Relaxed structures: Pnma Ir3Si4(100) on Fd-3m LaRu2(100)

4 cells of Ir3Si4(100) on 3 of LaRu2(100), with [010] along [001]; the film is strained by +3.7% and −0.8% in the plane and −0.8% along its normal. The learned potential PET-MAD placed the film on the substrate, for up to three pairs of terminations. DFT then relaxed up to 6 Å on each side of the interface, with the rest of the substrate held and the rest of the film rigid, and the same atoms of each slab alone.

The strained slab of Pnma Ir3Si4(100) alone (48 Ir and 64 Si atoms), relaxed in r2SCAN+rVV10:
112
Lattice="5.4147 5.4147 0 -10.8293 5.4147 0 0 0 30.72" pbc="T T F"
Si 2.348 2.712 6.493
Si -4.469 9.524 6.528
Si -4.249 3.895 6.579
Si -1.487 6.548 6.572
Ir -1.964 4.294 6.887
Ir -8.395 5.799 6.949
Ir 0.767 7.025 6.887
Ir -6.154 8.035 6.954
Ir 1.03 4.035 7.932
Ir -5.643 5.292 7.931
Ir -2.929 7.991 7.888
Ir -1.745 1.395 8.045
Si 0.69 1.557 8.136
Si 3.506 4.37 8.135
Si -3.296 5.641 8.257
Si -0.58 8.359 8.256
Si -1.38 3.751 9.051
Si -8.151 5.13 9.113
Si 1.312 6.443 9.052
Si -5.481 7.8 9.116
Si -0.885 0.533 9.998
Si 1.829 3.236 9.956
Si -4.929 4.577 10.026
Si -2.233 7.296 10.024
Ir 0.221 4.843 10.641
Ir -2.719 5.083 10.596
Ir -9.509 6.451 10.589
Ir -0.02 7.782 10.597
Ir -3.844 8.909 10.633
Ir -6.802 9.158 10.59
Ir -2.502 2.151 10.687
Ir -6.544 6.192 10.668
Si -0.26 2.622 11.602
Si -7.027 3.963 11.611
Si 2.442 5.324 11.602
Si -4.314 6.676 11.612
Si -3.66 3.304 12.424
Si -0.953 6.012 12.424
Si -7.721 7.365 12.424
Si -5.014 10.073 12.424
Ir 0.894 1.478 13.405
Ir -2.068 1.675 13.445
Ir 3.601 4.185 13.405
Ir 0.639 4.383 13.445
Ir -3.167 5.538 13.405
Ir -6.129 5.736 13.445
Ir -0.46 8.246 13.405
Ir -3.422 8.444 13.445
Si -1.572 3.892 13.999
Si -8.34 5.245 13.999
Si 1.135 6.599 13.999
Si -5.633 7.952 13.999
Si -0.755 0.4 14.994
Si 1.952 3.107 14.994
Si -4.816 4.46 14.994
Si -2.109 7.168 14.994
Si -2.624 2.261 15.778
Si 0.084 4.968 15.778
Si -6.684 6.322 15.778
Si -3.977 9.029 15.778
Ir -2.372 4.718 16.102
Ir -9.14 6.071 16.102
Ir 0.336 7.425 16.102
Ir -6.432 8.778 16.102
Ir -1.257 0.904 17.296
Ir 1.45 3.612 17.296
Ir -5.318 4.965 17.296
Ir -2.611 7.673 17.296
Si -1.008 3.362 17.622
Si -7.777 4.716 17.622
Si 1.699 6.07 17.622
Si -5.069 7.423 17.622
Si -2.873 5.237 18.402
Si -9.641 6.591 18.402
Si -0.166 7.945 18.402
Si -6.934 9.299 18.402
Si -2.062 1.714 19.406
Si 0.646 4.421 19.406
Si -6.122 5.775 19.406
Si -3.415 8.482 19.406
Ir 2.271 2.797 19.945
Ir -4.498 4.151 19.945
Ir 4.978 5.505 19.945
Ir -1.791 6.858 19.945
Ir -1.563 3.922 19.964
Ir -8.332 5.276 19.964
Ir 1.144 6.629 19.964
Ir -5.624 7.983 19.964
Si 0.046 2.317 20.982
Si -6.722 3.67 20.982
Si 2.754 5.024 20.982
Si -4.015 6.378 20.982
Si -3.376 3.028 21.789
Si -0.669 5.735 21.789
Si -7.437 7.089 21.789
Si -4.729 9.796 21.789
Ir -0.939 0.592 22.686
Ir 1.768 3.299 22.686
Ir -5 4.653 22.686
Ir -2.293 7.36 22.686
Ir -1.17 3.529 22.795
Ir -7.939 4.883 22.795
Ir 1.537 6.236 22.795
Ir -5.231 7.59 22.795
Si -2.804 5.167 23.306
Si -9.572 6.521 23.306
Si -0.097 7.874 23.306
Si -6.865 9.228 23.306
Si -2.208 1.862 24.181
Si 0.499 4.569 24.181
Si -6.269 5.923 24.181
Si -3.562 8.63 24.181
